Relaxed structures: Ibam SiS2(110) on Cmcm Sr2Ta2O7(010)

3 cells of SiS2(110) on 4 of Sr2Ta2O7(010), with [1-1-3] along [20-1]; the film is strained by +3.3% and −4.5% in the plane and +0.0% along its normal. The learned potential PET-MAD placed the film on the substrate, for up to three pairs of terminations. DFT then relaxed up to 6 Å on each side of the interface, with the rest of the substrate held and the rest of the film rigid, and the same atoms of each slab alone.

The interface (112 O, 48 S, 24 Si, 32 Sr and 32 Ta atoms), relaxed in r2SCAN+rVV10:
248
Lattice="7.9098 5.6893 0 -7.9098 5.6893 0 0 0 60.48" pbc="T T F"
O -1.976 2.858 7.705
O 1.979 2.858 7.705
O -5.932 5.657 7.717
O -1.977 5.657 7.717
O 1.978 5.657 7.717
O 5.933 5.657 7.717
O -1.976 8.547 7.705
O 1.979 8.547 7.705
Sr -3.955 4.257 8.21
Sr 0 4.257 8.21
Sr 3.955 4.257 8.21
Sr 0 9.946 8.21
Ta -5.931 7.107 8.823
Ta -1.976 7.107 8.823
Ta 1.979 7.107 8.823
Ta 5.934 7.107 8.823
O 0 1.422 9.186
O -3.955 7.112 9.186
O 0 7.112 9.186
O 3.955 7.112 9.186
O -1.98 2.824 10.545
O 1.975 2.824 10.545
O -1.98 8.513 10.545
O 1.975 8.513 10.545
O -5.933 5.72 10.554
O -1.978 5.72 10.554
O 1.977 5.72 10.554
O 5.932 5.72 10.554
Sr 0.005 1.424 11.79
Ta -5.928 4.268 11.778
Ta -1.973 4.268 11.778
Ta 1.982 4.268 11.778
Sr -3.95 7.113 11.79
Sr 0.005 7.113 11.79
Sr 3.96 7.113 11.79
Ta -1.973 9.957 11.778
O -3.955 4.267 11.986
O 0 4.267 11.986
O 3.955 4.267 11.986
O 0 9.956 11.986
O -1.977 2.845 13.268
O 1.977 2.845 13.268
O -5.932 5.689 13.268
O -1.977 5.689 13.268
O 1.977 5.689 13.268
O 5.932 5.689 13.268
O -1.977 8.534 13.268
O 1.977 8.534 13.268
O 0 1.422 14.549
O -3.955 7.112 14.549
O 0 7.112 14.549
O 3.955 7.112 14.549
Sr -3.955 4.267 14.722
Sr 0 4.267 14.722
Sr 3.955 4.267 14.722
Sr 0 9.956 14.722
Ta -1.977 1.422 14.764
Ta 1.977 1.422 14.764
Ta -1.977 7.112 14.764
Ta 1.977 7.112 14.764
O -1.977 2.893 15.973
O 1.977 2.893 15.973
O -5.932 5.641 15.973
O -1.977 5.641 15.973
O 1.977 5.641 15.973
O 5.932 5.641 15.973
O -1.977 8.582 15.973
O 1.977 8.582 15.973
O -3.955 4.267 17.332
O 0 4.267 17.332
O 3.955 4.267 17.332
O 0 9.956 17.332
Ta -5.932 4.267 17.618
Ta -1.977 4.267 17.618
Ta 1.977 4.267 17.618
Ta 5.932 4.267 17.618
O -1.977 2.907 18.89
O 1.977 2.907 18.89
O -5.932 5.627 18.89
O -1.977 5.627 18.89
O 1.977 5.627 18.89
O 5.932 5.627 18.89
O -1.977 8.596 18.89
O 1.977 8.596 18.89
Sr 0 1.422 19.056
Sr -3.955 7.112 19.056
Sr 0 7.112 19.056
Sr 3.955 7.112 19.056
Sr -5.932 4.267 21.072
Sr -1.977 4.267 21.072
Sr 1.977 4.267 21.072
Sr 5.932 4.267 21.072
O 0 0.062 21.238
O 0 2.783 21.238
O -3.955 5.751 21.238
O 0 5.751 21.238
O 3.955 5.751 21.238
O -3.955 8.472 21.238
O 0 8.472 21.238
O 3.955 8.472 21.238
Ta 0 1.422 22.509
Ta -3.955 7.112 22.509
Ta 0 7.112 22.509
Ta 3.955 7.112 22.509
O -1.977 1.422 22.796
O 1.977 1.422 22.796
O -1.977 7.112 22.796
O 1.977 7.112 22.796
O 0 0.048 24.155
O 0 2.796 24.155
O -3.955 5.737 24.155
O 0 5.737 24.155
O 3.955 5.737 24.155
O -3.955 8.486 24.155
O 0 8.486 24.155
O 3.955 8.486 24.155
Sr -1.977 1.422 25.405
Sr 1.977 1.422 25.405
Ta -3.955 4.267 25.363
Ta 0 4.267 25.363
Ta 3.955 4.267 25.363
Sr -1.977 7.112 25.405
Sr 1.977 7.112 25.405
Ta 0 9.956 25.363
O -5.932 4.267 25.579
O -1.977 4.267 25.579
O 1.977 4.267 25.579
O 5.932 4.267 25.579
O 0 0 26.86
O -3.955 2.845 26.86
O 0 2.845 26.86
O 3.955 2.845 26.86
O -3.955 5.689 26.86
O 0 5.689 26.86
O 3.955 5.689 26.86
O 0 8.534 26.86
O -5.937 7.032 28.141
O 1.983 7.033 28.142
O -1.977 1.521 28.163
O -1.977 7.201 28.178
Sr -5.921 4.283 28.336
Sr -1.977 4.26 28.328
Sr 1.968 4.284 28.336
Sr -1.975 9.935 28.307
Ta 0.002 1.423 28.352
Ta -3.959 7.11 28.355
Ta 0.005 7.11 28.356
Ta 3.954 7.112 28.353
O -3.897 5.614 29.525
O -0.059 5.614 29.524
O 4.082 5.613 29.524
O 7.787 5.616 29.526
O 0.104 2.821 29.633
O 3.783 2.848 29.603
O 0.168 8.54 29.6
O 3.858 8.511 29.633
O -1.976 4.132 30.909
O -1.976 9.644 30.942
O -5.928 4.516 30.957
O 1.976 4.525 30.959
Ta 3.969 4.264 31.251
Ta -3.942 4.372 31.299
Ta -0.01 4.376 31.3
Ta -0.011 9.95 31.252
Sr -1.973 1.641 31.745
Sr 1.932 1.411 31.95
Sr 2.028 7.097 31.994
O 4.156 5.767 32.281
O 7.717 5.766 32.279
O -4.026 2.945 32.443
O 0.079 2.945 32.438
O -3.84 5.818 32.41
O -0.115 5.818 32.417
O 3.79 2.947 32.511
O 0.164 8.634 32.514
Sr -1.979 7.413 32.7
S -6.639 5.238 34.614
S 2.725 5.227 34.632
S -1.961 1.419 34.975
S -1.953 5.523 35.397
Si 7.314 5.556 35.543
S -1.954 9.588 35.457
Si 4.594 5.551 35.554
S -4.737 7.478 36.503
S 0.832 7.475 36.512
Si -5.978 5.737 36.578
Si 2.068 5.731 36.594
Si -3.318 5.978 36.978
Si -0.593 5.978 36.982
S -4.603 4.335 37.4
S 0.688 4.335 37.413
S 0.075 0.242 37.562
S 3.927 5.926 37.574
S -1.958 6.502 38.525
S -1.952 2.949 39.97
S 3.32 2.978 39.965
S 0.687 8.668 39.965
S -4.589 4.994 41.124
S 0.684 4.994 41.124
S 5.958 4.994 41.124
Si -3.271 3.396 41.566
Si -0.633 3.395 41.568
Si 2.002 3.396 41.566
Si 4.641 3.395 41.568
Si -0.635 9.085 41.566
Si 2.004 9.085 41.568
S 0.684 1.798 42.013
S -1.952 7.487 42.013
S 3.321 7.487 42.013
S -1.953 3.798 43.173
S 3.32 3.798 43.173
S 0.684 9.487 43.173
S -4.587 5.755 44.774
S 0.686 5.755 44.774
S 5.959 5.755 44.774
S 0.684 2.072 45.935
S -1.952 7.762 45.935
S 3.321 7.762 45.935
Si -0.633 0.474 46.379
Si -5.908 6.164 46.377
Si -3.269 6.163 46.379
Si -0.635 6.164 46.377
Si 2.004 6.163 46.379
Si 4.638 6.164 46.377
S -1.952 4.566 46.824
S 3.321 4.566 46.824
S 0.684 10.255 46.824
S -4.589 6.566 47.984
S 0.684 6.566 47.984
S 5.957 6.566 47.984
S 0.684 3.101 49.549
S -1.953 8.79 49.549
S 3.32 8.79 49.549
S -1.954 5.14 50.726
S 3.319 5.14 50.726
S 0.683 10.83 50.726
Si -3.273 3.537 51.147
Si -0.637 3.535 51.146
Si 2 3.537 51.147
Si 4.636 3.535 51.146
Si -0.636 9.226 51.147
Si 2 9.224 51.146
S -1.957 1.94 51.594
S -4.593 7.629 51.594
S 0.68 7.629 51.594
S -4.593 3.951 52.75
S 0.68 3.951 52.75
S -1.956 9.641 52.75

The strained slab of Ibam SiS2(110) alone (48 S and 24 Si atoms), relaxed in r2SCAN+rVV10:
72
Lattice="7.9098 5.6893 0 -7.9098 5.6893 0 0 0 30.72" pbc="T T F"
S -7.223 5.558 6.598
S -1.95 5.558 6.598
S 3.323 5.558 6.597
S -1.95 1.89 7.739
S -4.587 7.579 7.74
S 0.687 7.579 7.739
Si -5.905 5.987 8.196
Si -3.267 5.987 8.196
Si -0.632 5.987 8.195
Si 2.006 5.987 8.195
Si 4.641 5.987 8.195
Si 7.279 5.987 8.195
S -4.586 4.386 8.63
S 0.687 4.386 8.63
S 5.96 4.386 8.63
S 0.686 0.743 9.793
S -1.95 6.433 9.794
S 3.324 6.432 9.793
S -1.946 2.955 11.35
S 3.327 2.955 11.35
S 0.69 8.644 11.35
S -4.583 4.991 12.505
S 0.69 4.991 12.505
S 5.963 4.991 12.505
Si -3.266 3.393 12.948
Si -0.628 3.393 12.95
Si 2.007 3.393 12.948
Si 4.646 3.393 12.95
Si -0.63 9.082 12.948
Si 2.009 9.082 12.95
S 0.689 1.795 13.394
S -1.947 7.484 13.394
S 3.326 7.484 13.394
S -1.948 3.795 14.554
S 3.326 3.795 14.554
S 0.689 9.484 14.554
S -4.582 5.752 16.156
S 0.691 5.752 16.156
S 5.964 5.752 16.156
S 0.69 2.07 17.316
S -1.947 7.759 17.316
S 3.326 7.759 17.316
Si -0.627 0.471 17.761
Si -5.903 6.161 17.759
Si -3.264 6.161 17.761
Si -0.63 6.161 17.759
Si 2.009 6.161 17.761
Si 4.644 6.161 17.759
S -1.947 4.563 18.205
S 3.326 4.563 18.205
S 0.689 10.252 18.205
S -4.584 6.563 19.365
S 0.689 6.563 19.365
S 5.962 6.563 19.365
S 0.689 3.098 20.931
S -1.948 8.787 20.931
S 3.325 8.787 20.931
S -1.948 5.138 22.107
S 3.325 5.138 22.107
S 0.688 10.827 22.107
Si -3.268 3.534 22.529
Si -0.632 3.532 22.527
Si 2.005 3.534 22.529
Si 4.642 3.532 22.527
Si -0.631 9.223 22.529
Si 2.005 9.221 22.527
S -1.952 1.937 22.976
S -4.588 7.627 22.976
S 0.685 7.627 22.976
S -4.587 3.949 24.132
S 0.686 3.949 24.132
S -1.951 9.638 24.132
